Relaxed crystal structures

Cr2CoGa (Immm), relaxed in r2SCAN:
{"group": "Immm", "cell": {"a": 3.147, "b": 3.891, "c": 8.223}, "sites": [["Cr", "4i", 0, 0, 0.24], ["Co", "2b", 0, 0.5, 0.5], ["Ga", "2d", 0.5, 0, 0.5]]}

Cr2CoGa (P4mm), relaxed in r2SCAN:
{"group": "P4mm", "cell": {"a": 2.963, "c": 11.409}, "sites": [["Co", "1a", 0, 0, 0], ["Ga", "1b", 0.5, 0.5, 0.1144], ["Co", "1a", 0, 0, 0.2441], ["Ga", "1b", 0.5, 0.5, 0.3554], ["Cr", "1a", 0, 0, 0.4958], ["Cr", "1b", 0.5, 0.5, 0.6174], ["Cr", "1a", 0, 0, 0.7503], ["Cr", "1b", 0.5, 0.5, 0.8739]]}

Cr2CoGa (Pmma), relaxed in r2SCAN:
{"group": "Pmma", "cell": {"a": 4.011, "b": 2.996, "c": 8.301}, "sites": [["Co", "2e", 0.25, 0, 0.1222], ["Ga", "2f", 0.25, 0.5, 0.8774], ["Cr", "2e", 0.25, 0, 0.6213], ["Cr", "2f", 0.25, 0.5, 0.3705]]}

Cr2CoGa (F-43m), relaxed in r2SCAN:
{"group": "F-43m", "cell": {"a": 5.874}, "sites": [["Cr", "4a", 0, 0, 0], ["Cr", "4c", 0.25, 0.25, 0.25], ["Co", "4b", 0.5, 0.5, 0.5], ["Ga", "4d", 0.75, 0.75, 0.75]]}

Cr2CoGa (Pmma), relaxed in r2SCAN:
{"group": "Pmma", "cell": {"a": 4.082, "b": 2.946, "c": 81.824}, "sites": [["Co", "2e", 0.25, 0, 0.0122], ["Co", "2e", 0.25, 0, 0.9637], ["Co", "2e", 0.25, 0, 0.0604], ["Co", "2e", 0.25, 0, 0.9154], ["Co", "2e", 0.25, 0, 0.1088], ["Co", "2e", 0.25, 0, 0.8671], ["Co", "2e", 0.25, 0, 0.1572], ["Co", "2e", 0.25, 0, 0.8187], ["Co", "2e", 0.25, 0, 0.2052], ["Co", "2e", 0.25, 0, 0.7702], ["Ga", "2f", 0.25, 0.5, 0.988], ["Ga", "2f", 0.25, 0.5, 0.0362], ["Ga", "2f", 0.25, 0.5, 0.9395], ["Ga", "2f", 0.25, 0.5, 0.0847], ["Ga", "2f", 0.25, 0.5, 0.8912], ["Ga", "2f", 0.25, 0.5, 0.133], ["Ga", "2f", 0.25, 0.5, 0.8428], ["Ga", "2f", 0.25, 0.5, 0.1814], ["Ga", "2f", 0.25, 0.5, 0.7943], ["Ga", "2f", 0.25, 0.5, 0.2302], ["Cr", "2e", 0.25, 0, 0.2561], ["Cr", "2e", 0.25, 0, 0.7187], ["Cr", "2e", 0.25, 0, 0.307], ["Cr", "2e", 0.25, 0, 0.6672], ["Cr", "2e", 0.25, 0, 0.3585], ["Cr", "2e", 0.25, 0, 0.6158], ["Cr", "2e", 0.25, 0, 0.41], ["Cr", "2e", 0.25, 0, 0.5643], ["Cr", "2e", 0.25, 0, 0.4614], ["Cr", "2e", 0.25, 0, 0.5129], ["Cr", "2f", 0.25, 0.5, 0.7447], ["Cr", "2f", 0.25, 0.5, 0.2813], ["Cr", "2f", 0.25, 0.5, 0.693], ["Cr", "2f", 0.25, 0.5, 0.3328], ["Cr", "2f", 0.25, 0.5, 0.6415], ["Cr", "2f", 0.25, 0.5, 0.3842], ["Cr", "2f", 0.25, 0.5, 0.59], ["Cr", "2f", 0.25, 0.5, 0.4357], ["Cr", "2f", 0.25, 0.5, 0.5386], ["Cr", "2f", 0.25, 0.5, 0.4871]]}

Cr15Ga (Pm-3m), relaxed in r2SCAN:
{"group": "Pm-3m", "cell": {"a": 5.938}, "sites": [["Ga", "1a", 0, 0, 0], ["Cr", "8g", 0.2525, 0.2525, 0.2525], ["Cr", "1b", 0.5, 0.5, 0.5], ["Cr", "3c", 0, 0.5, 0.5], ["Cr", "3d", 0.5, 0, 0]]}

Cr2CoGa (P4/mmm), relaxed in r2SCAN:
{"group": "P4/mmm", "cell": {"a": 2.968, "c": 11.432}, "sites": [["Ga", "1a", 0, 0, 0], ["Co", "2h", 0.5, 0.5, 0.1177], ["Cr", "2g", 0, 0, 0.2433], ["Cr", "2h", 0.5, 0.5, 0.3635], ["Ga", "1b", 0, 0, 0.5]]}

Cr2CoGa (P42/mmc), relaxed in r2SCAN:
{"group": "P4_2/mmc", "cell": {"a": 4.669, "c": 4.768}, "sites": [["Cr", "4j", 0.2521, 0, 0], ["Co", "2f", 0.5, 0.5, 0.25], ["Ga", "2c", 0, 0.5, 0]]}

Cr2CoGa (P21/m), relaxed in r2SCAN:
{"group": "P2_1/m", "cell": {"a": 5.017, "b": 4.178, "c": 4.841, "beta": 97.26}, "sites": [["Co", "2e", 0.215, 0.25, 0.1257], ["Ga", "2e", 0.7237, 0.25, 0.1298], ["Cr", "2e", 0.4455, 0.25, 0.6169], ["Cr", "2e", 0.9524, 0.25, 0.6406]]}

Cr2CoGa (P2/m), relaxed in r2SCAN:
{"group": "P2/m", "cell": {"a": 5.037, "b": 4.152, "c": 9.701, "beta": 95.77}, "sites": [["Cr", "1a", 0, 0, 0], ["Cr", "1d", 0.5, 0, 0], ["Co", "2n", 0.7215, 0.5, 0.1255], ["Ga", "2n", 0.2387, 0.5, 0.124], ["Co", "2m", 0.3579, 0, 0.2497], ["Ga", "2m", 0.8458, 0, 0.25], ["Cr", "2n", 0.0688, 0.5, 0.3763], ["Cr", "2n", 0.5674, 0.5, 0.3699], ["Cr", "2m", 0.748, 0, 0.505]]}

CrCoGa (P-3m1), relaxed in r2SCAN:
{"group": "P-3m1", "cell": {"a": 4.151, "c": 5.038}, "sites": [["Cr", "1a", 0, 0, 0], ["Cr", "1b", 0, 0, 0.5], ["Co", "2d", "1/3", "2/3", 0.3041], ["Ga", "2d", "1/3", "2/3", 0.7847]]}

Cr2CoGa (P2/m), relaxed in r2SCAN:
{"group": "P2/m", "cell": {"a": 5.057, "b": 4.159, "c": 48.086, "beta": 92.26}, "sites": [["Cr", "1a", 0, 0, 0], ["Cr", "1d", 0.5, 0, 0], ["Co", "2n", 0.7044, 0.5, 0.0249], ["Ga", "2n", 0.2245, 0.5, 0.0249], ["Co", "2m", 0.3227, 0, 0.0498], ["Ga", "2m", 0.8025, 0, 0.0498], ["Cr", "2n", 0.0272, 0.5, 0.0747], ["Cr", "2n", 0.5271, 0.5, 0.0747], ["Co", "2m", 0.7316, 0, 0.0996], ["Ga", "2m", 0.2518, 0, 0.0996], ["Co", "2n", 0.3495, 0.5, 0.1245], ["Ga", "2n", 0.8295, 0.5, 0.1245], ["Cr", "2m", 0.054, 0, 0.1494], ["Cr", "2m", 0.5541, 0, 0.1494], ["Co", "2n", 0.758, 0.5, 0.1743], ["Ga", "2n", 0.2782, 0.5, 0.1743], ["Co", "2m", 0.377, 0, 0.1992], ["Ga", "2m", 0.857, 0, 0.1991], ["Cr", "2n", 0.0811, 0.5, 0.2242], ["Cr", "2n", 0.5812, 0.5, 0.2242], ["Co", "2m", 0.7869, 0, 0.249], ["Ga", "2m", 0.3074, 0, 0.2489], ["Co", "2n", 0.4025, 0.5, 0.274], ["Ga", "2n", 0.8819, 0.5, 0.274], ["Cr", "2m", 0.1095, 0, 0.2983], ["Cr", "2m", 0.6093, 0, 0.2989], ["Co", "2n", 0.8124, 0.5, 0.3239], ["Ga", "2n", 0.3302, 0.5, 0.3239], ["Co", "2m", 0.4358, 0, 0.349], ["Ga", "2m", 0.9234, 0, 0.3486], ["Cr", "2n", 0.1295, 0.5, 0.3743], ["Cr", "2n", 0.63, 0.5, 0.373], ["Cr", "2m", 0.7915, 0, 0.3997], ["Cr", "2m", 0.2948, 0, 0.3986], ["Cr", "2n", 0.473, 0.5, 0.4242], ["Cr", "2n", 0.9731, 0.5, 0.4242], ["Cr", "2m", 0.1483, 0, 0.4494], ["Cr", "2m", 0.6477, 0, 0.4494], ["Cr", "2n", 0.8242, 0.5, 0.4747], ["Cr", "2n", 0.3241, 0.5, 0.4747], ["Cr", "1c", 0, 0, 0.5], ["Cr", "1g", 0.5, 0, 0.5]]}

Cr2CoGa (P3m1), relaxed in r2SCAN:
{"group": "P3m1", "cell": {"a": 4.142, "c": 10.193}, "sites": [["Cr", "1a", 0, 0, 0], ["Cr", "1a", 0, 0, 0.2506], ["Cr", "1a", 0, 0, 0.4988], ["Cr", "1a", 0, 0, 0.7524], ["Co", "1b", "1/3", "2/3", 0.1639], ["Ga", "1b", "1/3", "2/3", 0.3982], ["Co", "1b", "1/3", "2/3", 0.6629], ["Cr", "1b", "1/3", "2/3", 0.9198], ["Ga", "1c", "2/3", "1/3", 0.1026], ["Co", "1c", "2/3", "1/3", 0.3445], ["Ga", "1c", "2/3", "1/3", 0.5937], ["Cr", "1c", "2/3", "1/3", 0.8375]]}

Cr2CoGa (P-3m1), relaxed in r2SCAN:
{"group": "P-3m1", "cell": {"a": 4.157, "c": 60.726}, "sites": [["Cr", "1a", 0, 0, 0], ["Cr", "2c", 0, 0, 0.0414], ["Cr", "2c", 0, 0, 0.0829], ["Cr", "2c", 0, 0, 0.1243], ["Cr", "2c", 0, 0, 0.1657], ["Cr", "2c", 0, 0, 0.2071], ["Cr", "2c", 0, 0, 0.2484], ["Cr", "2c", 0, 0, 0.2898], ["Cr", "2c", 0, 0, 0.3311], ["Cr", "2c", 0, 0, 0.3734], ["Cr", "2c", 0, 0, 0.4153], ["Cr", "2c", 0, 0, 0.4576], ["Cr", "1b", 0, 0, 0.5], ["Ga", "2d", "1/3", "2/3", 0.0236], ["Co", "2d", "1/3", "2/3", 0.0666], ["Ga", "2d", "1/3", "2/3", 0.1064], ["Co", "2d", "1/3", "2/3", 0.1494], ["Ga", "2d", "1/3", "2/3", 0.1893], ["Co", "2d", "1/3", "2/3", 0.2322], ["Ga", "2d", "1/3", "2/3", 0.2721], ["Co", "2d", "1/3", "2/3", 0.3156], ["Ga", "2d", "1/3", "2/3", 0.3563], ["Cr", "2d", "1/3", "2/3", 0.4015], ["Cr", "2d", "1/3", "2/3", 0.4435], ["Cr", "2d", "1/3", "2/3", 0.4859], ["Cr", "2d", "1/3", "2/3", 0.5283], ["Cr", "2d", "1/3", "2/3", 0.5706], ["Cr", "2d", "1/3", "2/3", 0.6134], ["Co", "2d", "1/3", "2/3", 0.6541], ["Ga", "2d", "1/3", "2/3", 0.6931], ["Co", "2d", "1/3", "2/3", 0.7352], ["Ga", "2d", "1/3", "2/3", 0.7751], ["Co", "2d", "1/3", "2/3", 0.818], ["Ga", "2d", "1/3", "2/3", 0.8579], ["Co", "2d", "1/3", "2/3", 0.9009], ["Ga", "2d", "1/3", "2/3", 0.9407], ["Co", "2d", "1/3", "2/3", 0.9837]]}

Cr2CoGa (P4/mmm), relaxed in r2SCAN:
{"group": "P4/mmm", "cell": {"a": 4.161, "c": 40.171}, "sites": [["Cr", "2e", 0, 0.5, 0.5], ["Cr", "2g", 0, 0, 0.1716], ["Cr", "2g", 0, 0, 0.3153], ["Cr", "2g", 0, 0, 0.3895], ["Cr", "2g", 0, 0, 0.4632], ["Cr", "2h", 0.5, 0.5, 0.3154], ["Cr", "2h", 0.5, 0.5, 0.3895], ["Cr", "2h", 0.5, 0.5, 0.4632], ["Cr", "4i", 0, 0.5, 0.2799], ["Cr", "4i", 0, 0.5, 0.3528], ["Cr", "4i", 0, 0.5, 0.4264], ["Co", "2f", 0, 0.5, 0], ["Co", "4i", 0, 0.5, 0.0686], ["Co", "4i", 0, 0.5, 0.1373], ["Co", "4i", 0, 0.5, 0.2064], ["Ga", "2g", 0, 0, 0.0343], ["Ga", "2g", 0, 0, 0.1031], ["Ga", "2g", 0, 0, 0.2383], ["Ga", "2h", 0.5, 0.5, 0.0342], ["Ga", "2h", 0.5, 0.5, 0.1027], ["Ga", "2h", 0.5, 0.5, 0.1717], ["Ga", "2h", 0.5, 0.5, 0.2393]]}
